Relaxed structures from a DFT study of interstitial H at the threading edge (a-type) dislocation in GaN (P63mc)

They can include metastable forms and reference structures, such as a clean host or a free molecule. Learned potentials proposed many of the starting structures, and made any amorphous part.

The defect in the perfect supercell (Ga336HN336, charge -1), relaxed in r2SCAN:
673
Lattice="17.5099 -19.2996 0 20.6935 19.2996 0 0 0 10.3674" pbc="T T T"
Ga 17.509 -17.525 0.014
Ga 22.328 -14.701 0.001
Ga 14.312 -11.935 0
Ga 17.51 -11.944 0.014
Ga 20.708 -11.935 0
Ga 15.918 -9.189 0.001
Ga 19.103 -9.189 0.001
Ga 3.209 1.831 0.001
Ga 34.994 1.831 0.001
Ga 33.385 4.599 0
Ga 15.77 -14.684 0.077
Ga 19.248 -14.684 0.074
N 17.51 -17.441 1.934
N 9.548 -9.19 1.948
N 25.472 -9.19 1.949
N 7.958 -6.433 1.947
N 11.142 -6.434 1.948
N 14.327 -6.435 1.95
N 20.694 -6.434 1.95
N 23.878 -6.433 1.949
N 27.061 -6.433 1.948
N 30.244 -6.433 1.947
N 6.369 -3.677 1.946
N 9.552 -3.677 1.947
N 12.736 -3.677 1.948
N 15.919 -3.677 1.949
N 19.102 -3.677 1.949
N 22.285 -3.677 1.948
N 25.468 -3.676 1.948
N 28.651 -3.677 1.947
N 31.834 -3.677 1.946
N 1.592 -0.912 1.941
N 4.779 -0.92 1.946
N 7.963 -0.92 1.947
N 11.146 -0.92 1.948
N 14.329 -0.92 1.948
N 17.511 -0.92 1.948
N 20.693 -0.919 1.948
N 23.875 -0.919 1.948
N 27.058 -0.919 1.947
N 30.24 -0.92 1.947
N 33.424 -0.92 1.946
N 36.611 -0.912 1.941
N 3.193 1.839 1.949
N 6.374 1.838 1.949
N 9.557 1.838 1.948
N 12.738 1.838 1.948
N 15.92 1.838 1.948
N 19.102 1.838 1.948
N 22.283 1.838 1.948
N 25.465 1.838 1.948
N 28.647 1.838 1.948
N 31.829 1.838 1.949
N 35.01 1.839 1.949
N 7.968 4.596 1.949
N 11.149 4.596 1.948
N 14.33 4.596 1.947
N 17.511 4.596 1.947
N 20.692 4.596 1.947
N 23.873 4.596 1.947
N 27.054 4.596 1.948
N 30.235 4.596 1.949
N 9.556 7.353 1.948
N 12.738 7.353 1.947
N 15.92 7.353 1.947
N 19.102 7.353 1.947
N 22.283 7.354 1.947
N 25.465 7.354 1.947
N 28.647 7.353 1.948
N 11.145 10.11 1.948
N 14.328 10.11 1.947
N 17.51 10.111 1.946
N 20.693 10.111 1.946
N 23.875 10.111 1.946
N 27.058 10.11 1.947
N 15.918 12.868 1.946
N 19.102 12.869 1.945
N 22.284 12.869 1.945
N 25.468 12.868 1.946
N 17.509 15.626 1.945
N 20.693 15.628 1.944
N 23.877 15.626 1.945
N 15.901 -14.705 1.985
N 19.119 -14.705 1.984
N 22.296 -14.704 1.952
N 17.51 -11.951 1.961
N 11.137 -11.947 1.95
N 14.322 -11.947 1.953
N 20.698 -11.947 1.953
N 23.883 -11.947 1.951
N 12.732 -9.19 1.95
N 15.918 -9.192 1.953
N 19.102 -9.192 1.953
N 22.288 -9.19 1.951
N 17.51 -6.435 1.951
N 33.417 4.596 1.952
Ga 14.296 -15.632 2.61
Ga 17.51 -15.612 2.598
Ga 20.723 -15.632 2.61
Ga 12.725 -12.863 2.592
Ga 22.295 -12.863 2.592
Ga 15.911 -12.849 2.606
Ga 19.109 -12.849 2.606
Ga 11.138 -10.107 2.589
Ga 14.322 -10.104 2.592
Ga 17.51 -10.103 2.596
Ga 20.698 -10.104 2.592
Ga 23.882 -10.107 2.589
Ga 27.064 -10.108 2.587
Ga 9.55 -7.351 2.587
Ga 12.733 -7.35 2.589
Ga 15.918 -7.35 2.59
Ga 19.103 -7.35 2.59
Ga 22.287 -7.35 2.589
Ga 25.47 -7.351 2.587
Ga 28.653 -7.352 2.586
Ga 4.776 -4.595 2.584
Ga 7.961 -4.596 2.586
Ga 11.144 -4.595 2.587
Ga 14.327 -4.595 2.588
Ga 17.51 -4.595 2.588
Ga 20.694 -4.595 2.588
Ga 23.877 -4.595 2.587
Ga 27.059 -4.596 2.586
Ga 30.242 -4.596 2.586
Ga 3.187 -1.839 2.583
Ga 6.373 -1.841 2.586
Ga 9.556 -1.84 2.586
Ga 12.738 -1.839 2.587
Ga 15.92 -1.839 2.587
Ga 19.102 -1.838 2.587
Ga 22.284 -1.838 2.587
Ga 25.466 -1.839 2.587
Ga 28.648 -1.84 2.586
Ga 31.83 -1.841 2.586
Ga 35.015 -1.839 2.583
Ga 1.605 0.92 2.583
Ga 4.789 0.913 2.589
Ga 7.968 0.916 2.587
Ga 11.149 0.918 2.587
Ga 14.33 0.918 2.587
Ga 17.511 0.919 2.587
Ga 20.692 0.919 2.587
Ga 23.874 0.919 2.586
Ga 27.055 0.918 2.587
Ga 30.235 0.917 2.587
Ga 33.414 0.913 2.589
Ga 36.598 0.92 2.583
Ga 6.383 3.675 2.591
Ga 9.56 3.675 2.588
Ga 12.74 3.676 2.587
Ga 15.921 3.676 2.586
Ga 19.102 3.676 2.586
Ga 22.283 3.676 2.586
Ga 25.463 3.676 2.586
Ga 28.643 3.676 2.587
Ga 31.82 3.675 2.591
Ga 7.967 6.434 2.589
Ga 11.148 6.434 2.587
Ga 14.329 6.434 2.586
Ga 17.511 6.434 2.586
Ga 20.692 6.434 2.586
Ga 23.874 6.434 2.586
Ga 27.055 6.434 2.587
Ga 30.236 6.435 2.588
Ga 12.737 9.191 2.586
Ga 15.919 9.191 2.585
Ga 19.101 9.191 2.585
Ga 22.284 9.191 2.585
Ga 25.466 9.191 2.586
Ga 28.648 9.192 2.587
Ga 14.326 11.948 2.585
Ga 17.51 11.948 2.584
Ga 20.693 11.948 2.584
Ga 23.876 11.948 2.585
Ga 27.059 11.948 2.586
Ga 15.916 14.704 2.584
Ga 19.101 14.705 2.583
Ga 22.285 14.705 2.583
Ga 20.693 17.462 2.583
N 17.51 -15.623 4.548
N 12.73 -12.866 4.545
N 22.29 -12.866 4.545
N 11.14 -10.109 4.542
N 14.325 -10.109 4.545
N 17.51 -10.111 4.548
N 20.696 -10.109 4.545
N 23.88 -10.109 4.542
N 27.063 -10.109 4.54
N 9.55 -7.352 4.54
N 12.734 -7.352 4.541
N 15.918 -7.354 4.543
N 19.102 -7.354 4.543
N 22.286 -7.352 4.542
N 25.469 -7.352 4.54
N 28.653 -7.352 4.539
N 4.776 -4.595 4.537
N 7.961 -4.596 4.539
N 11.144 -4.596 4.54
N 14.328 -4.596 4.541
N 17.51 -4.596 4.541
N 20.693 -4.596 4.541
N 23.876 -4.595 4.54
N 27.059 -4.596 4.539
N 30.242 -4.596 4.538
N 3.186 -1.838 4.536
N 6.371 -1.839 4.538
N 9.555 -1.839 4.539
N 12.737 -1.839 4.54
N 15.92 -1.839 4.54
N 19.102 -1.839 4.54
N 22.284 -1.839 4.54
N 25.466 -1.839 4.539
N 28.649 -1.839 4.539
N 31.832 -1.839 4.538
N 35.017 -1.838 4.536
N 1.597 0.918 4.532
N 4.782 0.917 4.54
N 7.965 0.918 4.54
N 11.147 0.918 4.54
N 14.329 0.918 4.54
N 17.511 0.918 4.54
N 20.692 0.918 4.54
N 23.874 0.918 4.539
N 27.056 0.918 4.539
N 30.238 0.918 4.54
N 33.421 0.918 4.54
N 36.606 0.918 4.532
N 6.376 3.675 4.543
N 9.558 3.675 4.54
N 12.739 3.675 4.54
N 15.92 3.676 4.539
N 19.102 3.676 4.539
N 22.283 3.676 4.539
N 25.464 3.676 4.539
N 28.646 3.676 4.54
N 31.827 3.676 4.543
N 7.964 6.433 4.541
N 11.146 6.433 4.54
N 14.329 6.433 4.539
N 17.511 6.433 4.539
N 20.692 6.433 4.539
N 23.874 6.434 4.539
N 27.057 6.434 4.54
N 30.239 6.434 4.541
N 12.736 9.191 4.539
N 15.919 9.191 4.538
N 19.101 9.191 4.538
N 22.284 9.191 4.538
N 25.467 9.191 4.539
N 28.65 9.191 4.54
N 14.326 11.948 4.538
N 17.51 11.948 4.537
N 20.693 11.948 4.537
N 23.876 11.948 4.538
N 27.06 11.948 4.538
N 15.916 14.705 4.537
N 19.101 14.706 4.536
N 22.285 14.706 4.536
N 20.693 17.463 4.535
N 14.313 -15.626 4.552
N 20.706 -15.626 4.551
N 15.915 -12.862 4.552
N 19.105 -12.862 4.552
Ga 17.51 -17.479 5.152
Ga 15.903 -14.701 5.169
Ga 19.117 -14.7 5.169
Ga 22.302 -14.702 5.185
Ga 11.134 -11.945 5.181
Ga 14.317 -11.943 5.186
Ga 17.51 -11.944 5.191
Ga 20.703 -11.943 5.186
Ga 23.885 -11.945 5.181
Ga 9.547 -9.189 5.179
Ga 12.73 -9.188 5.181
Ga 15.917 -9.189 5.184
Ga 19.103 -9.188 5.184
Ga 22.29 -9.188 5.181
Ga 25.473 -9.189 5.18
Ga 7.958 -6.433 5.178
Ga 11.142 -6.433 5.179
Ga 14.326 -6.433 5.181
Ga 17.51 -6.433 5.181
Ga 20.694 -6.433 5.181
Ga 23.878 -6.432 5.179
Ga 27.061 -6.433 5.178
Ga 30.244 -6.434 5.177
Ga 6.37 -3.678 5.177
Ga 9.553 -3.677 5.178
Ga 12.736 -3.677 5.179
Ga 15.919 -3.676 5.179
Ga 19.102 -3.676 5.18
Ga 22.285 -3.676 5.179
Ga 25.468 -3.676 5.178
Ga 28.65 -3.677 5.178
Ga 31.833 -3.678 5.177
Ga 1.595 -0.926 5.173
Ga 4.781 -0.923 5.176
Ga 7.965 -0.921 5.178
Ga 11.147 -0.92 5.178
Ga 14.329 -0.92 5.179
Ga 17.511 -0.919 5.179
Ga 20.693 -0.919 5.179
Ga 23.875 -0.919 5.178
Ga 27.057 -0.92 5.178
Ga 30.239 -0.921 5.178
Ga 33.421 -0.923 5.176
Ga 36.608 -0.926 5.173
Ga 3.194 1.832 5.179
Ga 6.377 1.836 5.179
Ga 9.558 1.837 5.179
Ga 12.739 1.838 5.178
Ga 15.92 1.838 5.178
Ga 19.102 1.838 5.178
Ga 22.283 1.838 5.178
Ga 25.464 1.838 5.178
Ga 28.645 1.838 5.178
Ga 31.826 1.836 5.179
Ga 35.009 1.832 5.18
Ga 7.97 4.596 5.18
Ga 11.149 4.596 5.179
Ga 14.33 4.596 5.178
Ga 17.511 4.596 5.178
Ga 20.692 4.596 5.178
Ga 23.873 4.596 5.178
Ga 27.054 4.596 5.178
Ga 30.233 4.596 5.18
Ga 33.411 4.598 5.185
Ga 9.557 7.354 5.179
Ga 12.738 7.353 5.178
Ga 15.92 7.353 5.178
Ga 19.101 7.353 5.177
Ga 22.283 7.353 5.177
Ga 25.465 7.353 5.178
Ga 28.646 7.354 5.179
Ga 11.145 10.11 5.178
Ga 14.328 10.11 5.177
Ga 17.51 10.11 5.177
Ga 20.693 10.11 5.177
Ga 23.875 10.11 5.177
Ga 27.058 10.11 5.178
Ga 15.917 12.866 5.176
Ga 19.101 12.866 5.176
Ga 22.285 12.866 5.176
Ga 25.468 12.866 5.177
Ga 17.507 15.621 5.175
Ga 20.693 15.621 5.174
Ga 23.879 15.621 5.175
N 17.51 -17.497 7.113
N 15.911 -14.713 7.128
N 19.109 -14.713 7.128
N 22.294 -14.705 7.138
N 14.322 -11.951 7.14
N 17.51 -11.956 7.147
N 20.698 -11.95 7.14
N 11.137 -11.947 7.134
N 23.883 -11.947 7.134
N 9.548 -9.19 7.132
N 12.733 -9.192 7.134
N 15.919 -9.194 7.137
N 19.102 -9.194 7.137
N 22.287 -9.191 7.135
N 25.472 -9.19 7.133
N 7.959 -6.434 7.131
N 11.143 -6.434 7.132
N 14.327 -6.435 7.134
N 17.51 -6.435 7.134
N 20.694 -6.435 7.134
N 23.878 -6.434 7.133
N 27.061 -6.433 7.131
N 30.244 -6.434 7.13
N 6.369 -3.678 7.13
N 9.553 -3.677 7.131
N 12.736 -3.677 7.132
N 15.919 -3.677 7.133
N 19.102 -3.677 7.133
N 22.285 -3.677 7.132
N 25.468 -3.677 7.132
N 28.651 -3.677 7.131
N 31.834 -3.677 7.13
N 1.595 -0.923 7.128
N 4.78 -0.921 7.13
N 7.963 -0.92 7.131
N 11.146 -0.92 7.131
N 14.328 -0.92 7.132
N 17.511 -0.92 7.132
N 20.693 -0.92 7.132
N 23.875 -0.919 7.131
N 27.057 -0.92 7.131
N 30.24 -0.92 7.131
N 33.423 -0.921 7.13
N 36.608 -0.923 7.128
N 3.19 1.835 7.133
N 6.374 1.837 7.132
N 9.556 1.838 7.132
N 12.738 1.838 7.131
N 15.92 1.838 7.131
N 19.102 1.838 7.131
N 22.283 1.838 7.131
N 25.465 1.838 7.131
N 28.647 1.838 7.131
N 31.829 1.837 7.132
N 35.013 1.835 7.133
N 7.967 4.596 7.132
N 11.149 4.596 7.131
N 14.33 4.596 7.131
N 17.511 4.596 7.131
N 20.692 4.596 7.131
N 23.874 4.596 7.131
N 27.055 4.596 7.131
N 30.236 4.596 7.132
N 33.419 4.595 7.138
N 9.556 7.353 7.132
N 12.738 7.353 7.131
N 15.92 7.353 7.13
N 19.102 7.353 7.13
N 22.283 7.353 7.13
N 25.465 7.353 7.131
N 28.648 7.353 7.132
N 11.145 10.11 7.131
N 14.328 10.11 7.13
N 17.51 10.11 7.13
N 20.693 10.11 7.13
N 23.875 10.11 7.13
N 27.058 10.11 7.131
N 15.918 12.866 7.13
N 19.101 12.867 7.129
N 22.285 12.867 7.129
N 25.468 12.866 7.13
N 17.508 15.623 7.128
N 20.693 15.624 7.128
N 23.878 15.623 7.128
Ga 17.511 -15.668 7.631
Ga 14.311 -15.628 7.765
Ga 20.709 -15.628 7.765
Ga 12.724 -12.865 7.775
Ga 15.908 -12.866 7.77
Ga 19.112 -12.866 7.77
Ga 22.296 -12.865 7.775
Ga 11.138 -10.108 7.772
Ga 14.323 -10.106 7.773
Ga 17.51 -10.109 7.777
Ga 20.697 -10.106 7.774
Ga 23.882 -10.107 7.772
Ga 27.064 -10.108 7.771
Ga 9.55 -7.352 7.771
Ga 12.734 -7.351 7.772
Ga 15.918 -7.352 7.773
Ga 19.102 -7.352 7.773
Ga 22.287 -7.351 7.772
Ga 25.47 -7.351 7.771
Ga 28.653 -7.352 7.77
Ga 4.777 -4.597 7.768
Ga 7.961 -4.597 7.769
Ga 11.144 -4.596 7.771
Ga 14.327 -4.596 7.771
Ga 17.511 -4.595 7.772
Ga 20.693 -4.595 7.772
Ga 23.876 -4.595 7.771
Ga 27.059 -4.596 7.77
Ga 30.242 -4.597 7.769
Ga 3.19 -1.843 7.765
Ga 6.374 -1.842 7.769
Ga 9.556 -1.84 7.77
Ga 12.738 -1.839 7.771
Ga 15.92 -1.839 7.771
Ga 19.102 -1.839 7.771
Ga 22.284 -1.839 7.771
Ga 25.466 -1.839 7.77
Ga 28.647 -1.84 7.77
Ga 31.829 -1.842 7.768
Ga 35.013 -1.843 7.765
Ga 1.606 0.908 7.757
Ga 4.788 0.913 7.769
Ga 7.968 0.916 7.77
Ga 11.149 0.918 7.77
Ga 14.33 0.918 7.77
Ga 17.511 0.919 7.77
Ga 20.692 0.919 7.77
Ga 23.874 0.918 7.77
Ga 27.055 0.918 7.77
Ga 30.235 0.916 7.77
Ga 33.415 0.913 7.769
Ga 36.597 0.908 7.757
Ga 6.382 3.674 7.771
Ga 9.56 3.675 7.77
Ga 12.74 3.676 7.77
Ga 15.921 3.676 7.77
Ga 19.102 3.676 7.77
Ga 22.283 3.676 7.77
Ga 25.463 3.676 7.77
Ga 28.643 3.675 7.77
Ga 31.822 3.674 7.77
Ga 7.967 6.434 7.772
Ga 11.148 6.434 7.771
Ga 14.329 6.433 7.77
Ga 17.511 6.434 7.769
Ga 20.692 6.434 7.769
Ga 23.874 6.434 7.769
Ga 27.055 6.434 7.77
Ga 30.236 6.434 7.772
Ga 12.737 9.191 7.77
Ga 15.919 9.191 7.769
Ga 19.101 9.191 7.769
Ga 22.284 9.191 7.769
Ga 25.466 9.191 7.769
Ga 28.649 9.191 7.77
Ga 14.326 11.947 7.769
Ga 17.509 11.947 7.768
Ga 20.693 11.947 7.768
Ga 23.876 11.948 7.768
Ga 27.06 11.947 7.769
Ga 15.915 14.703 7.768
Ga 19.1 14.703 7.767
Ga 22.286 14.703 7.767
Ga 20.693 17.458 7.764
H 17.503 -14.492 9.378
N 14.286 -15.634 9.724
N 20.734 -15.634 9.724
N 17.511 -15.481 9.675
N 12.728 -12.866 9.729
N 15.914 -12.883 9.737
N 19.107 -12.882 9.736
N 22.292 -12.866 9.729
N 11.14 -10.108 9.725
N 14.325 -10.108 9.727
N 17.51 -10.118 9.731
N 20.695 -10.107 9.727
N 23.88 -10.108 9.726
N 27.063 -10.109 9.724
N 9.55 -7.352 9.723
N 12.735 -7.352 9.725
N 15.919 -7.355 9.727
N 19.101 -7.355 9.727
N 22.286 -7.352 9.725
N 25.469 -7.352 9.724
N 28.653 -7.352 9.723
N 4.775 -4.592 9.721
N 7.961 -4.596 9.722
N 11.145 -4.596 9.723
N 14.328 -4.597 9.724
N 17.511 -4.597 9.725
N 20.693 -4.596 9.725
N 23.876 -4.595 9.724
N 27.059 -4.596 9.723
N 30.242 -4.596 9.722
N 3.184 -1.83 9.72
N 6.372 -1.84 9.722
N 9.555 -1.84 9.723
N 12.738 -1.84 9.723
N 15.92 -1.839 9.724
N 19.102 -1.839 9.724
N 22.284 -1.839 9.724
N 25.466 -1.839 9.723
N 28.648 -1.84 9.723
N 31.831 -1.84 9.722
N 35.019 -1.831 9.72
N 1.591 0.947 9.716
N 4.785 0.915 9.722
N 7.967 0.916 9.723
N 11.148 0.917 9.723
N 14.33 0.918 9.723
N 17.511 0.918 9.723
N 20.692 0.918 9.723
N 23.874 0.918 9.723
N 27.055 0.918 9.723
N 30.236 0.916 9.723
N 33.418 0.915 9.722
N 36.611 0.947 9.716
N 6.388 3.672 9.724
N 9.561 3.675 9.723
N 12.74 3.675 9.723
N 15.921 3.676 9.723
N 19.102 3.676 9.723
N 22.283 3.676 9.723
N 25.463 3.676 9.723
N 28.642 3.675 9.723
N 31.816 3.672 9.723
N 7.965 6.433 9.725
N 11.147 6.433 9.723
N 14.329 6.433 9.723
N 17.511 6.434 9.722
N 20.692 6.434 9.722
N 23.874 6.434 9.723
N 27.056 6.434 9.723
N 30.238 6.434 9.725
N 12.736 9.191 9.723
N 15.919 9.191 9.722
N 19.102 9.192 9.722
N 22.284 9.192 9.722
N 25.466 9.192 9.722
N 28.649 9.192 9.723
N 14.327 11.948 9.722
N 17.51 11.949 9.721
N 20.693 11.95 9.721
N 23.876 11.95 9.721
N 27.059 11.949 9.722
N 15.918 14.707 9.721
N 19.101 14.709 9.72
N 22.285 14.709 9.72
N 20.693 17.472 9.719
Ga 11.131 -11.943 10.365
Ga 23.888 -11.943 10.366
Ga 9.546 -9.188 10.363
Ga 12.729 -9.187 10.365
Ga 22.291 -9.186 10.365
Ga 25.473 -9.188 10.363
Ga 7.958 -6.433 10.362
Ga 11.142 -6.433 10.363
Ga 14.326 -6.433 10.364
Ga 17.51 -6.433 10.365
Ga 20.694 -6.433 10.364
Ga 23.878 -6.432 10.363
Ga 27.061 -6.433 10.362
Ga 30.244 -6.434 10.361
Ga 6.37 -3.678 10.361
Ga 9.553 -3.677 10.362
Ga 12.736 -3.677 10.363
Ga 15.919 -3.676 10.363
Ga 19.102 -3.676 10.363
Ga 22.285 -3.676 10.363
Ga 25.467 -3.676 10.362
Ga 28.65 -3.677 10.361
Ga 31.833 -3.679 10.361
Ga 1.595 -0.923 10.358
Ga 4.784 -0.924 10.362
Ga 7.966 -0.922 10.362
Ga 11.147 -0.921 10.362
Ga 14.329 -0.92 10.362
Ga 17.511 -0.919 10.362
Ga 20.693 -0.919 10.362
Ga 23.874 -0.92 10.362
Ga 27.056 -0.92 10.362
Ga 30.237 -0.922 10.362
Ga 33.418 -0.924 10.362
Ga 36.607 -0.923 10.358
Ga 6.381 1.834 10.364
Ga 9.56 1.837 10.362
Ga 12.74 1.838 10.362
Ga 15.92 1.838 10.362
Ga 19.102 1.838 10.362
Ga 22.283 1.838 10.362
Ga 25.464 1.838 10.362
Ga 28.643 1.837 10.362
Ga 31.821 1.834 10.364
Ga 7.977 4.596 10.364
Ga 11.152 4.596 10.362
Ga 14.331 4.596 10.362
Ga 17.511 4.596 10.362
Ga 20.692 4.596 10.361
Ga 23.872 4.596 10.362
Ga 27.051 4.596 10.362
Ga 30.226 4.597 10.364
Ga 9.558 7.354 10.363
Ga 12.739 7.353 10.362
Ga 15.92 7.353 10.361
Ga 19.102 7.353 10.361
Ga 22.283 7.353 10.361
Ga 25.464 7.354 10.362
Ga 28.645 7.355 10.363
Ga 11.145 10.11 10.362
Ga 14.328 10.11 10.361
Ga 17.51 10.111 10.36
Ga 20.693 10.111 10.36
Ga 23.875 10.111 10.361
Ga 27.057 10.111 10.362
Ga 15.918 12.867 10.36
Ga 19.101 12.868 10.359
Ga 22.284 12.868 10.36
Ga 25.468 12.867 10.36
Ga 17.509 15.624 10.359
Ga 20.693 15.624 10.359
Ga 23.877 15.624 10.359
